Relaxed point defects in ZnGeO3 (C2/c)

Each is one defect in a periodic cell, named by the atoms that it adds and removes. Nearby atoms may have rearranged, and its site needn't be the most stable one. Unless it was free, the lattice is the bulk crystal's, which may come from another functional.

One O vacancy (Ge16O47Zn16), relaxed in r2SCAN:
79
Lattice="-8.1908 0 -5.6774 3.0629 0 -9.9101 -4.5943 -9.0725 14.8651" pbc="T T T"
O -4.951 -0.793 -12.348
Ge -3.272 -0.828 -11.848
O -5.706 -2.328 -9.983
O -0.568 -0.58 -9.737
Zn -2.208 -2.064 -9.015
O -3.82 -0.594 -8.311
O -6.176 -3.915 -7.635
O -6.504 -0.789 -7.414
O -1.617 -2.188 -7.128
Ge -4.852 -0.769 -6.824
Zn -2.988 -3.634 -6.532
Ge -1.066 -0.825 -6.227
O -4.313 -2.167 -5.965
O 0.594 -0.799 -5.679
O -6.937 -5.145 -5.167
O -7.241 -2.339 -5.043
O -2.1 -0.572 -4.782
O -2.448 -3.713 -4.561
Zn -8.494 -0.809 -4.438
Ge -6.69 -3.693 -4.142
Zn -3.803 -2.055 -4.062
Ge -0.79 -3.692 -3.999
Zn 1.138 -0.852 -3.705
O -5.032 -3.725 -3.59
O -5.34 -0.61 -3.391
O -0.212 -2.325 -3.125
O -7.714 -3.918 -2.685
O -7.998 -6.714 -2.561
O -3.137 -2.173 -2.191
O -3.207 -5.339 -2.049
Zn -9.316 -2.355 -1.959
Zn -9.303 -8.206 -1.931
Ge -7.454 -5.361 -1.651
Zn -4.471 -3.638 -1.608
Ge -1.543 -5.363 -1.513
Ge -2.601 -0.818 -1.276
Zn 0.366 -2.378 -1.243
O -5.804 -5.328 -1.068
O -5.823 -2.184 -0.997
O -0.942 -0.795 -0.74
O -1.254 -3.917 -0.487
O -8.474 -5.142 -0.191
O -8.756 -8.254 0.03
O -3.977 -6.842 0.333
O -3.918 -3.649 0.397
Zn -10.081 -6.714 0.497
Ge -7.075 -7.989 0.707
Ge -8.216 -3.683 0.825
Zn -5.126 -5.241 0.855
Ge -2.26 -3.65 0.967
Zn -0.391 -6.675 1.244
O -6.552 -3.735 1.38
O -1.709 -2.284 1.846
O -2.053 -5.113 1.982
O -9.516 -6.737 2.388
O -4.435 -8.427 2.656
O -4.744 -5.41 2.834
Ge -8.99 -5.372 3.287
Zn -6.002 -6.967 3.386
Ge -3.078 -5.381 3.427
O -7.308 -5.406 3.786
O -7.611 -8.441 4.06
O -2.513 -6.744 4.306
O -2.84 -3.937 4.451
O -10.32 -8.246 4.971
O -5.422 -6.842 5.277
Ge -8.658 -8.223 5.516
Zn -6.779 -5.383 5.85
Ge -4.883 -8.213 6.168
O -8.121 -6.853 6.412
O -3.226 -8.247 6.709
O -3.581 -5.125 6.952
O -5.923 -8.453 7.607
Zn -7.628 -6.966 8.332
Zn -2.682 -8.201 8.678
O -9.157 -8.398 9.032
O -4.044 -6.731 9.282
Ge -6.441 -8.203 11.117
O -4.785 -8.233 11.665
